Relaxed structures from a DFT study of these cases:
- solid Ti(C15H28N3)(NMe2)3 (C15H28N3 has SMILES CN(C)C(=NC1CCCCC1)[N-]C1CCCCC1); molecular crystal, 4 formula units per primitive cell
- gaseous Ti(C15H28N3)(NMe2)3 (C15H28N3 has SMILES CN(C)C(=NC1CCCCC1)[N-]C1CCCCC1); 4 formula units per primitive cell

They can include metastable forms, forms that only their symmetry keeps from distorting, and reference structures, such as a clean host or a free molecule. Many lattices were held, and may come from another functional.

The crystal (TiC21H46N6), relaxed in rev-vdW-DF2 with the lattice free:
{"group": "P2_1/c", "cell": {"a": 12.635, "b": 11.077, "c": 18.165, "beta": 106.34}, "sites": [["C", "4e", 0.0072, 0.0059, 0.811], ["C", "4e", 0.0497, 0.1851, 0.7501], ["C", "4e", 0.0566, 0.1548, 0.5185], ["C", "4e", 0.0674, 0.2197, 0.055], ["C", "4e", 0.1119, 0.1282, 0.0081], ["C", "4e", 0.1622, 0.5958, 0.1854], ["C", "4e", 0.1663, 0.1136, 0.5063], ["C", "4e", 0.2125, 0.2073, 0.4615], ["C", "4e", 0.2251, 0.1689, 0.001], ["C", "4e", 0.2276, 0.6972, 0.5501], ["C", "4e", 0.2583, 0.6923, 0.8608], ["C", "4e", 0.2827, 0.5346, 0.4748], ["C", "4e", 0.311, 0.5675, 0.8625], ["C", "4e", 0.3313, 0.5239, 0.6167], ["C", "4e", 0.3343, 0.7194, 0.4164], ["C", "4e", 0.3357, 0.2341, 0.7522], ["C", "4e", 0.3549, 0.5594, 0.2194], ["C", "4e", 0.4233, 0.5766, 0.8464], ["C", "4e", 0.4367, 0.2205, 0.8848], ["C", "4e", 0.4476, 0.7125, 0.4009], ["C", "4e", 0.4998, 0.6621, 0.9036], ["H", "4e", 0.0069, 0.6577, 0.0378], ["H", "4e", 0.0074, 0.1536, 0.6909], ["H", "4e", 0.0118, 0.7371, 0.7297], ["H", "4e", 0.0127, 0.6891, 0.4386], ["H", "4e", 0.0277, 0.0888, 0.5541], ["H", "4e", 0.0429, 0.572, 0.3472], ["H", "4e", 0.0451, 0.0293, 0.2449], ["H", "4e", 0.0494, 0.5535, 0.6616], ["H", "4e", 0.055, 0.1207, 0.9496], ["H", "4e", 0.0835, 0.572, 0.1962], ["H", "4e", 0.116, 0.2475, 0.7468], ["H", "4e", 0.117, 0.0376, 0.0342], ["H", "4e", 0.1242, 0.2242, 0.1137], ["H", "4e", 0.1562, 0.0257, 0.4764], ["H", "4e", 0.1568, 0.2171, 0.4027], ["H", "4e", 0.1585, 0.5671, 0.126], ["H", "4e", 0.1636, 0.6778, 0.5795], ["H", "4e", 0.1685, 0.6963, 0.1859], ["H", "4e", 0.1787, 0.6859, 0.8747], ["H", "4e", 0.1863, 0.7321, 0.4927], ["H", "4e", 0.2268, 0.0989, 0.563], ["H", "4e", 0.2398, 0.731, 0.8024], ["H", "4e", 0.2552, 0.5067, 0.8209], ["H", "4e", 0.2662, 0.0207, 0.1373], ["H", "4e", 0.2738, 0.1892, 0.7052], ["H", "4e", 0.2795, 0.1833, 0.0601], ["H", "4e", 0.2825, 0.7323, 0.0834], ["H", "4e", 0.293, 0.1778, 0.4557], ["H", "4e", 0.3112, 0.1696, 0.2539], ["H", "4e", 0.3223, 0.5263, 0.9198], ["H", "4e", 0.3465, 0.5265, 0.16], ["H", "4e", 0.3496, 0.7442, 0.9752], ["H", "4e", 0.3733, 0.5898, 0.6608], ["H", "4e", 0.3773, 0.6569, 0.2197], ["H", "4e", 0.3923, 0.0435, 0.1114], ["H", "4e", 0.4116, 0.6118, 0.7876], ["H", "4e", 0.4156, 0.2342, 0.7376], ["H", "4e", 0.4195, 0.1689, 0.6084], ["H", "4e", 0.4236, 0.1839, 0.3985], ["H", "4e", 0.4248, 0.5115, 0.2586], ["H", "4e", 0.437, 0.6723, 0.3438], ["H", "4e", 0.4485, 0.1674, 0.9375], ["H", "4e", 0.4612, 0.0134, 0.3483], ["H", "4e", 0.484, 0.1241, 0.5378], ["H", "4e", 0.4857, 0.7184, 0.6325], ["H", "4e", 0.4985, 0.1515, 0.0567], ["N", "4e", 0.0931, 0.0851, 0.8008], ["N", "4e", 0.2543, 0.5397, 0.2409], ["N", "4e", 0.2756, 0.0834, 0.9596], ["N", "4e", 0.2825, 0.6007, 0.4117], ["N", "4e", 0.2879, 0.5874, 0.5447], ["N", "4e", 0.345, 0.1735, 0.8245], ["Ti", "4e", 0.2468, 0.0438, 0.8354]]}

A free molecule (21 C, 46 H, 6 N and 1 Ti atoms), relaxed in rev-vdW-DF2:
74
pbc="F F F"
H -0.07 2.474 2.288
H 0.856 3.954 1.876
H 1.563 2.725 2.967
H 3.584 2.033 1.418
H 3.033 3.531 0.612
H 3.158 2.02 -0.327
H -3.61 -1.39 -2.724
H -2.138 -0.398 -2.96
H -3.63 0.34 -2.3
H -4.391 -0.383 -0.027
H -3.352 -1.498 0.905
H -4.254 -2.087 -0.522
H 0.051 -3.885 1.832
H -0.434 -3.882 0.113
H -1.68 -3.961 1.397
H -1.171 -0.427 2.384
H -2.103 -1.906 2.768
H -0.374 -1.809 3.194
H 1.785 -1.995 -3.128
H 1.512 -0.357 -2.46
H 0.583 -0.922 -3.891
H -1.068 -2.699 -3.604
H -1.509 -3.22 -1.952
H 0.039 -3.751 -2.682
H -3.783 3.055 -2.24
H -3.748 4.81 -1.989
H 4.93 -3.162 2.6
H 3.181 -3.408 2.448
H -1.273 4.75 -1.707
H -1.721 4.021 -3.258
H -2.9 4.495 0.329
H -4.409 3.594 0.112
H 4.616 -0.692 2.567
H 3.633 -1.403 3.856
H 5.002 -2.063 0.368
H 4.268 -3.667 0.221
H -1.513 1.732 -2.279
H 0 2.629 -2.04
H -3.13 1.471 -0.234
H -2.676 2.207 1.31
H 2.309 0.286 2.569
H 1.606 -1.331 2.38
H 1.978 -2.656 0.225
H 2.963 -1.952 -1.066
H -0.672 3.209 0.252
H 3.486 -0.011 0.365
N 1.5 2.157 0.94
N -2.542 -0.913 -0.955
N -0.768 -2.063 1.119
N -0.013 -1.736 -2.024
N -0.501 1.108 0.142
N 1.391 -0.068 -0.009
C 0.93 2.868 2.07
C 2.891 2.437 0.652
C -2.993 -0.573 -2.29
C -3.676 -1.231 -0.11
C -0.707 -3.508 1.111
C -1.118 -1.527 2.42
C 1.012 -1.226 -2.911
C -0.669 -2.901 -2.587
C -3.248 3.867 -1.711
C 4.011 -2.731 2.17
C -1.786 3.882 -2.166
C -3.352 3.634 -0.2
C 3.742 -1.344 2.76
C 4.111 -2.66 0.644
C -1.067 2.594 -1.753
C -2.633 2.346 0.215
C 2.49 -0.715 2.14
C 2.862 -2.023 0.028
C -1.172 2.35 -0.238
C 2.595 -0.628 0.607
C 0.84 1.08 0.365
Ti -0.654 -0.894 -0.4
